Relaxed structures: I4/mcm Ta5Si3(211) on Im-3m W(110)

1 cell of Ta5Si3(211) on 11 of W(110), with [1-1-1] along [1-12]; the film is strained by +3.6% and −0.1% in the plane and −1.1% along its normal. The learned potential PET-MAD placed the film on the substrate, for up to three pairs of terminations. DFT then relaxed up to 6 Å on each side of the interface, with the rest of the substrate held and the rest of the film rigid, and the same atoms of each slab alone.

The interface (24 Si, 40 Ta and 66 W atoms), relaxed in r2SCAN+rVV10:
130
Lattice="0 7.7376 0 -10.0307 -2.5792 0 0 0 38.4" pbc="T T F"
W -9.118 -1.287 6.7
W -6.382 -1.287 6.7
W -7.294 1.292 6.7
W -4.559 1.292 6.7
W -1.823 1.292 6.7
W -8.206 3.872 6.7
W -5.47 3.872 6.7
W -2.735 3.871 6.7
W 0.001 3.871 6.7
W -3.647 6.451 6.7
W -0.911 6.451 6.7
W -10.03 -2.578 8.851
W -8.206 0.001 8.851
W -5.47 0.001 8.851
W -2.734 0.001 8.851
W -9.118 2.58 8.851
W -6.382 2.58 8.851
W -3.646 2.58 8.851
W -0.911 2.58 8.851
W -7.294 5.16 8.851
W -4.558 5.16 8.851
W -1.823 5.16 8.851
W -9.119 -1.29 11.079
W -6.383 -1.29 11.079
W -7.295 1.29 11.079
W -4.559 1.29 11.079
W -1.824 1.29 11.079
W -8.207 3.869 11.079
W -5.471 3.869 11.079
W -2.736 3.869 11.079
W 0 3.869 11.079
W -3.647 6.448 11.079
W -0.912 6.448 11.079
W -10.026 -2.572 13.307
W -8.203 -0.001 13.313
W -5.477 0.003 13.323
W -2.745 -0.002 13.302
W -9.11 2.58 13.313
W -6.386 2.579 13.314
W -3.653 2.579 13.31
W -0.909 2.586 13.305
W -7.287 5.163 13.315
W -4.565 5.161 13.316
W -1.827 5.161 13.301
W -9.097 -1.265 15.54
W -10.014 1.297 15.546
W -4.565 1.282 15.548
W -1.819 1.302 15.512
W -8.213 3.867 15.546
W -2.743 3.872 15.508
W -0.926 6.457 15.498
W -6.37 -1.278 15.591
W -7.297 1.281 15.557
W -5.452 3.886 15.557
W -3.674 6.45 15.562
W -2.78 -0.015 17.726
W -0.003 0.023 17.689
W -6.367 2.562 17.689
W -3.548 2.635 17.726
W -0.843 2.646 17.727
W -1.868 5.14 17.66
W -7.304 5.223 17.738
W -9.169 2.591 17.798
W -8.199 0.023 17.904
W -5.473 0.013 17.892
W -4.57 5.163 17.995
Si -1.123 6.394 19.561
Ta -1.703 1.174 19.736
Si -6.264 3.965 19.653
Ta -7.331 1.561 20.04
Ta -8.725 4.535 20.083
Ta -4.342 2.241 20.224
Ta -6.569 -1.277 20.411
Ta -2.126 4.093 20.43
Ta -3.674 -0.649 20.488
Ta -9.591 -0.297 20.755
Si -4.571 4.767 21.071
Si -9.401 2.361 21.425
Si -5.472 0.85 22.005
Ta -0.839 7.183 21.985
Ta -6.646 3.441 22.104
Si -1.919 1.993 22.169
Si -8.188 -2.053 22.476
Ta -8.009 0.535 22.729
Si -2.908 5.702 22.693
Ta -3.968 3.269 23.171
Ta -5.437 6.228 23.183
Ta -0.88 4.142 23.376
Ta -3.302 0.431 23.782
Ta -8.732 3.448 24.004
Ta -0.152 1.337 24.089
Ta -6.271 1.431 24.426
Si -1.258 6.597 24.459
Si -5.956 4.118 24.696
Ta -7.497 -1.431 25.196
Si -8.719 1.006 25.247
Si -2.071 2.734 25.258
Ta -3.294 5.168 25.31
Si -4.837 -0.38 25.808
Ta -4.542 2.299 26.076
Si -9.557 4.886 26.076
Ta -0.569 5.014 26.45
Ta -2.079 0.315 26.479
Ta -7.498 3.306 26.686
Ta -9.932 -0.38 27.098
Ta -5.308 5.17 27.318
Ta -6.812 0.491 27.362
Si -7.887 -1.952 27.703
Ta -2.845 3.227 27.744
Si -2.539 5.889 28.041
Ta -4.094 0.339 28.521
Si -8.645 1.933 28.619
Si -5.298 2.761 28.567
Ta -9.98 4.362 28.613
Si -1.478 1.383 29.073
Si -6.123 -1.111 29.319
Ta -1.048 4.067 29.382
Ta -7.274 4.17 29.657
Ta -8.708 -0.544 29.794
Ta -4.094 5.043 30.009
Ta -6.529 1.288 30.386
Ta -3.405 2.236 30.642
Ta -1.905 6.955 30.642
Ta -9.334 2.331 31.112
Si -4.504 -0.27 31.172
Si -9.338 5.007 31.284
Ta -0.756 2.165 31.55
Si -5.584 3.527 31.589
Ta -6.745 5.92 31.625
Si -2.018 4.463 31.744

The strained slab of I4/mcm Ta5Si3(211) alone (24 Si and 40 Ta atoms), relaxed in r2SCAN+rVV10:
64
Lattice="0 7.7376 0 -10.0307 -2.5792 0 0 0 25.6" pbc="T T F"
Si -6.342 4.016 6.606
Si -1.396 6.541 6.578
Ta -1.696 1.384 6.722
Ta -7.3 1.68 7.31
Ta -8.817 4.538 7.301
Ta -4.225 2.404 7.537
Ta -6.665 -1.227 7.829
Ta -1.993 4.308 7.883
Ta -3.484 -0.387 8.031
Si -4.569 4.928 8.092
Ta -9.654 -0.436 8.204
Si -9.368 2.401 8.653
Si -5.501 0.94 9.21
Si -2.039 1.919 9.2
Ta -0.838 7.22 9.17
Ta -6.616 3.484 9.262
Si -8.211 -2.088 9.753
Ta -7.996 0.566 9.942
Si -2.899 5.732 9.971
Ta -3.977 3.336 10.34
Ta -5.44 6.283 10.397
Ta -0.887 4.14 10.584
Ta -3.291 0.459 11.022
Ta -8.726 3.464 11.239
Ta -0.193 1.353 11.301
Ta -6.271 1.463 11.654
Si -1.247 6.612 11.667
Si -5.959 4.149 11.919
Ta -7.5 -1.4 12.419
Si -8.722 1.038 12.47
Si -2.074 2.766 12.481
Ta -3.297 5.2 12.533
Si -4.84 -0.349 13.031
Ta -4.545 2.33 13.299
Si -9.561 4.918 13.299
Ta -2.082 0.346 13.702
Ta -0.572 5.046 13.673
Ta -7.501 3.337 13.909
Ta -9.935 -0.348 14.321
Ta -5.311 5.202 14.541
Ta -6.815 0.523 14.585
Si -7.89 -1.921 14.926
Ta -2.848 3.258 14.967
Si -2.543 5.921 15.264
Ta -4.097 0.37 15.744
Si -8.648 1.965 15.842
Si -5.301 2.793 15.79
Ta -9.983 4.394 15.836
Si -1.482 1.415 16.296
Si -6.126 -1.079 16.542
Ta -1.051 4.099 16.605
Ta -7.277 4.201 16.881
Ta -8.711 -0.513 17.017
Ta -4.097 5.075 17.232
Ta -6.532 1.32 17.609
Ta -3.408 2.267 17.865
Ta -1.908 6.986 17.865
Ta -9.337 2.363 18.335
Si -4.507 -0.239 18.395
Si -9.341 5.038 18.507
Ta -0.759 2.197 18.773
Si -5.587 3.558 18.812
Ta -6.748 5.952 18.848
Si -2.021 4.495 18.967

The interface (24 Si, 40 Ta and 66 W atoms), relaxed in r2SCAN+rVV10:
130
Lattice="0 7.7376 0 -10.0307 -2.5792 0 0 0 38.4" pbc="T T F"
W -9.118 -1.287 6.558
W -6.382 -1.287 6.558
W -7.294 1.292 6.558
W -4.559 1.292 6.558
W -1.823 1.292 6.558
W -8.206 3.872 6.558
W -5.47 3.872 6.558
W -2.735 3.871 6.558
W 0.001 3.871 6.558
W -3.647 6.451 6.558
W -0.911 6.451 6.558
W -10.03 -2.578 8.709
W -8.206 0.001 8.709
W -5.47 0.001 8.709
W -2.734 0.001 8.709
W -9.118 2.58 8.709
W -6.382 2.58 8.709
W -3.646 2.58 8.709
W -0.911 2.58 8.709
W -7.294 5.16 8.709
W -4.558 5.16 8.709
W -1.823 5.16 8.709
W -9.119 -1.29 10.937
W -6.383 -1.29 10.937
W -7.295 1.29 10.937
W -4.559 1.29 10.937
W -1.824 1.29 10.937
W -8.207 3.869 10.937
W -5.471 3.869 10.937
W -2.736 3.869 10.937
W 0 3.869 10.937
W -3.647 6.448 10.937
W -0.912 6.448 10.937
W -8.219 -0.002 13.167
W -5.47 0.002 13.167
W -2.721 0.005 13.175
W -0.001 0.001 13.184
W -9.132 2.578 13.175
W -6.391 2.579 13.161
W -3.64 2.582 13.161
W -0.91 2.579 13.186
W -7.307 5.16 13.161
W -4.556 5.164 13.158
W -1.817 5.165 13.167
W -6.409 -1.295 15.363
W -10.028 1.276 15.433
W -7.313 1.277 15.383
W -4.54 1.296 15.369
W -8.233 3.853 15.392
W -5.469 3.881 15.36
W -2.712 3.893 15.362
W -3.632 6.466 15.398
W -9.15 -1.299 15.458
W -1.803 1.291 15.458
W -0.903 6.472 15.455
W -5.506 -0.026 17.534
W -6.355 2.578 17.536
W -3.57 2.697 17.512
W -7.378 5.09 17.542
W -1.798 5.139 17.592
W -4.55 5.228 17.573
W -8.273 -0.047 17.672
W -2.779 0.052 17.703
W -9.064 2.602 17.65
W -0.896 2.574 17.802
W -0.054 -0.004 17.89
Si -4.51 1.514 19.32
Si -6.8 -1.389 19.525
Ta -7.097 1.159 19.727
Ta -5.486 3.992 19.701
Si -1.826 6.397 19.673
Ta -2.831 3.938 20.059
Ta 0 4.473 20.074
Ta -4.312 -0.9 20.171
Ta -7.99 3.857 20.374
Ta -2.081 1.137 20.525
Ta -9.179 -0.814 20.681
Si -0.19 7.162 21.238
Ta -5.335 1.956 21.598
Si -4.575 4.842 21.916
Ta -6.425 -0.878 22.077
Si -7.797 1.587 22.162
Si -0.903 3.27 22.162
Ta -2.129 5.745 22.218
Si -3.629 0.194 22.691
Si -8.466 5.423 22.842
Ta -3.384 2.819 22.986
Ta -9.534 3.042 23.325
Ta -0.959 0.879 23.36
Ta -6.462 3.862 23.478
Ta -8.819 0.13 24.005
Ta -5.706 1.02 24.271
Ta -4.17 5.778 24.281
Si -6.746 -1.395 24.63
Ta -1.726 3.771 24.629
Si -1.432 6.449 24.898
Ta -2.973 0.9 25.398
Si -4.195 3.337 25.449
Si -7.578 2.486 25.46
Ta -8.801 4.92 25.512
Si -0.313 1.951 26.01
Si -5.034 -0.52 26.278
Ta -0.018 4.63 26.277
Ta -6.081 4.768 26.637
Ta -7.604 0.062 26.663
Ta -2.968 5.648 26.897
Ta -5.406 1.941 27.287
Ta -0.804 -0.171 27.553
Ta -2.291 2.786 27.591
Si -3.359 0.363 27.936
Ta -8.352 2.985 27.929
Si -8.06 5.639 28.221
Ta -9.66 0.058 28.68
Ta -5.468 -1.071 28.773
Si -4.154 4.265 28.773
Si -0.753 5.165 28.791
Si -6.989 1.119 29.228
Ta -6.574 3.822 29.562
Si -1.674 1.185 29.801
Ta -2.797 6.493 29.918
Ta -4.261 1.814 29.959
Ta -9.61 4.776 30.144
Ta -2.075 3.682 30.456
Ta -7.472 -1.04 30.783
Ta -8.89 1.983 30.77
Si -9.999 -0.388 31.311
Ta -4.804 4.701 31.264
Si -4.918 -0.403 31.371
Ta -6.314 1.904 31.724
Si -7.63 4.202 31.895

The strained slab of I4/mcm Ta5Si3(211) alone (24 Si and 40 Ta atoms), relaxed in r2SCAN+rVV10:
64
Lattice="0 7.7376 0 -10.0307 -2.5792 0 0 0 25.92" pbc="T T F"
Si -4.164 1.708 6.493
Ta -5.523 3.96 6.658
Si -6.886 -1.484 7.005
Si -1.858 6.242 7.086
Ta -7.057 1.137 7.164
Ta -4.36 -0.76 7.582
Ta -2.936 3.878 7.634
Ta -9.756 2.193 7.957
Ta -2.23 1.067 8.268
Ta -7.557 4.055 8.443
Ta -8.973 -0.621 8.468
Si -0.129 7.267 8.571
Ta -5.267 2.051 8.835
Si -4.826 4.745 9.149
Ta -6.357 -0.767 9.623
Si -1.026 3.271 9.605
Si -7.656 1.64 9.672
Ta -2.156 5.815 9.739
Si -3.773 0.228 10.183
Ta -3.474 2.879 10.472
Si -8.45 5.516 10.469
Ta -9.539 3.098 10.799
Ta -0.985 0.88 10.866
Ta -6.412 3.917 11.107
Ta -8.843 0.213 11.495
Ta -4.218 5.806 11.741
Ta -5.731 1.102 11.782
Si -6.781 -1.352 12.137
Ta -1.761 3.814 12.135
Si -1.467 6.492 12.405
Ta -3.008 0.943 12.905
Si -7.613 2.529 12.967
Si -4.229 3.381 12.956
Ta -8.836 4.963 13.019
Si -0.348 1.994 13.517
Si -5.068 -0.477 13.785
Ta -0.053 4.673 13.784
Ta -6.116 4.811 14.144
Ta -7.639 0.105 14.169
Ta -3.003 5.691 14.404
Ta -5.44 1.984 14.793
Ta -0.839 -0.128 15.06
Ta -2.326 2.829 15.098
Si -3.394 0.406 15.443
Ta -8.386 3.028 15.435
Si -8.095 -2.056 15.728
Ta -9.694 0.101 16.187
Ta -5.503 -1.028 16.28
Si -4.189 4.309 16.28
Si -0.788 5.208 16.297
Si -7.024 1.162 16.735
Ta -6.608 3.865 17.069
Si -1.709 1.228 17.308
Ta -2.832 6.537 17.425
Ta -4.296 1.857 17.465
Ta -9.644 4.819 17.651
Ta -2.11 3.725 17.962
Ta -7.507 -0.997 18.29
Ta -8.924 2.026 18.277
Si -0.003 2.234 18.817
Ta -4.839 4.745 18.77
Si -4.953 -0.36 18.878
Ta -6.349 1.947 19.231
Si -7.664 4.246 19.402

The interface (24 Si, 40 Ta and 66 W atoms), relaxed in r2SCAN+rVV10:
130
Lattice="0 7.7376 0 -10.0307 -2.5792 0 0 0 38.4" pbc="T T F"
W -9.118 -1.287 6.598
W -6.382 -1.287 6.598
W -7.294 1.292 6.598
W -4.559 1.292 6.598
W -1.823 1.292 6.598
W -8.206 3.872 6.598
W -5.47 3.872 6.598
W -2.735 3.871 6.598
W 0.001 3.871 6.598
W -3.647 6.451 6.598
W -0.911 6.451 6.598
W -10.03 -2.578 8.749
W -8.206 0.001 8.749
W -5.47 0.001 8.749
W -2.734 0.001 8.749
W -9.118 2.58 8.749
W -6.382 2.58 8.749
W -3.646 2.58 8.749
W -0.911 2.58 8.749
W -7.294 5.16 8.749
W -4.558 5.16 8.749
W -1.823 5.16 8.749
W -9.119 -1.29 10.977
W -6.383 -1.29 10.977
W -7.295 1.29 10.977
W -4.559 1.29 10.977
W -1.824 1.29 10.977
W -8.207 3.869 10.977
W -5.471 3.869 10.977
W -2.736 3.869 10.977
W 0 3.869 10.977
W -3.647 6.448 10.977
W -0.912 6.448 10.977
W -8.209 0.001 13.209
W -5.477 -0.005 13.207
W -2.734 0 13.205
W 0.001 0.001 13.208
W -9.118 2.581 13.215
W -6.39 2.582 13.209
W -3.649 2.579 13.204
W -0.907 2.582 13.207
W -7.301 5.16 13.214
W -4.56 5.162 13.207
W -1.819 5.158 13.213
W -9.111 -1.266 15.433
W -7.317 1.28 15.445
W -4.575 1.277 15.412
W -1.814 1.293 15.422
W -5.48 3.873 15.434
W -2.719 3.876 15.418
W -3.648 6.441 15.444
W -0.9 6.443 15.449
W -6.391 -1.296 15.456
W -10.022 1.3 15.482
W -8.216 3.873 15.46
W -3.612 2.588 17.528
W -9.996 -2.497 17.591
W -2.733 -0.011 17.644
W -6.45 2.558 17.609
W -8.223 -0.021 17.722
W -5.477 -0.029 17.659
W -0.903 2.627 17.706
W -7.327 5.173 17.726
W -4.531 5.167 17.662
W -1.823 5.155 17.702
W -9.139 2.595 17.806
Si -5.936 4.063 19.478
Si -0.579 6.575 19.556
Ta -4.87 1.616 19.684
Ta -1.815 1.279 19.835
Si -2.978 3.71 19.779
Si -7.7 1.069 19.925
Ta -3.331 6.304 20.064
Ta -6.203 -1.193 20.244
Ta -9.047 -1.394 20.287
Ta -0.302 4.051 20.372
Ta -8.132 3.474 21.127
Ta -5.039 4.13 21.737
Ta -3.591 1.062 21.875
Si -6.167 1.691 21.892
Ta -1.276 6.868 21.904
Si -0.741 1.843 22.207
Ta -8.236 0.34 22.641
Ta -2.333 3.979 22.566
Si -6.969 5.68 22.668
Si -3.635 6.372 22.77
Si -9.732 2.493 23.141
Ta -9.436 5.132 23.49
Si -4.42 2.61 23.664
Ta -5.482 0.144 23.894
Ta -7.031 3.228 23.894
Ta -2.296 1.028 24.25
Ta -4.801 5.053 24.607
Ta -0.172 2.906 24.788
Ta -1.678 5.941 24.817
Ta -7.735 -1.66 25.189
Si -2.724 3.491 25.191
Si -7.441 1.018 25.458
Si -3.556 -0.366 26.02
Si -0.173 0.486 26.009
Ta -8.982 3.206 25.958
Ta -4.779 2.068 26.072
Si -6.322 4.257 26.57
Ta -6.014 -0.802 26.816
Si -1.015 4.369 26.809
Ta -2.066 1.898 27.184
Ta -3.568 4.949 27.233
Ta -8.991 0.212 27.444
Ta -1.388 6.83 27.886
Ta -6.825 2.128 28.089
Ta -8.315 5.09 28.14
Ta -4.301 0.108 28.536
Si -9.383 2.685 28.504
Si -4.026 2.763 28.76
Si -6.81 -0.3 29.242
Ta -5.651 4.91 29.222
Si -0.21 1.37 29.269
Ta -1.447 3.8 29.296
Si -2.925 6.009 29.87
Ta -2.615 1.048 30.284
Si -7.708 3.452 30.338
Ta -8.802 1.036 30.435
Ta -5.615 1.857 30.636
Ta -0.252 6.729 30.563
Ta -8.031 -1.787 30.964
Ta -5.064 -1.027 31.149
Ta -3.427 3.793 31.228
Ta -0.613 1.927 31.73
Si -5.956 4.331 31.857
Si -0.892 4.497 31.857

The strained slab of I4/mcm Ta5Si3(211) alone (24 Si and 40 Ta atoms), relaxed in r2SCAN+rVV10:
64
Lattice="0 7.7376 0 -10.0307 -2.5792 0 0 0 25.6" pbc="T T F"
Si -0.276 6.48 6.625
Ta -5.479 2.49 6.731
Ta -1.506 1.026 6.806
Si -6.693 4.847 6.796
Si -2.903 3.364 7.117
Si -7.762 0.924 7.179
Ta -2.992 6.023 7.259
Ta -8.891 -1.605 7.71
Ta -0.32 4.022 7.744
Ta -5.788 -0.656 8.009
Ta -8.19 3.318 8.345
Ta -3.573 1.176 8.564
Ta -4.991 4.216 8.705
Si -6.159 1.771 9.023
Ta -1.228 6.891 8.988
Si -0.775 1.845 9.287
Ta -8.165 0.299 9.835
Ta -2.309 4.046 9.772
Si -6.981 5.599 9.81
Si -3.642 6.464 9.787
Si -9.724 2.494 10.339
Ta -9.45 5.153 10.614
Si -4.394 2.6 10.671
Ta -5.468 0.167 10.995
Ta -6.954 3.206 11.066
Ta -2.362 1.026 11.265
Ta -4.766 5.066 11.701
Ta -0.174 2.912 11.897
Ta -1.68 5.947 11.926
Ta -7.737 -1.655 12.298
Si -2.726 3.496 12.3
Si -7.443 1.023 12.568
Si -3.558 -0.361 13.13
Si -0.175 0.491 13.119
Ta -8.984 3.212 13.067
Ta -4.781 2.074 13.182
Si -6.324 4.263 13.68
Ta -6.016 -0.797 13.925
Si -1.017 4.374 13.918
Ta -2.068 1.903 14.293
Ta -3.57 4.955 14.342
Ta -8.993 0.217 14.554
Ta -1.39 6.835 14.995
Ta -6.827 2.133 15.198
Ta -8.317 5.095 15.25
Ta -4.303 0.113 15.645
Si -9.385 2.691 15.614
Si -4.027 2.768 15.869
Ta -5.653 4.915 16.331
Si -6.812 -0.294 16.351
Si -0.212 1.376 16.378
Ta -1.449 3.805 16.405
Si -2.927 6.014 16.979
Ta -2.617 1.053 17.393
Si -7.71 3.458 17.448
Ta -8.804 1.041 17.545
Ta -5.617 1.862 17.746
Ta -0.254 6.734 17.672
Ta -8.033 -1.782 18.074
Ta -5.066 -1.021 18.259
Ta -3.429 3.798 18.337
Ta -0.615 1.932 18.839
Si -5.958 4.337 18.966
Si -0.894 4.502 18.966
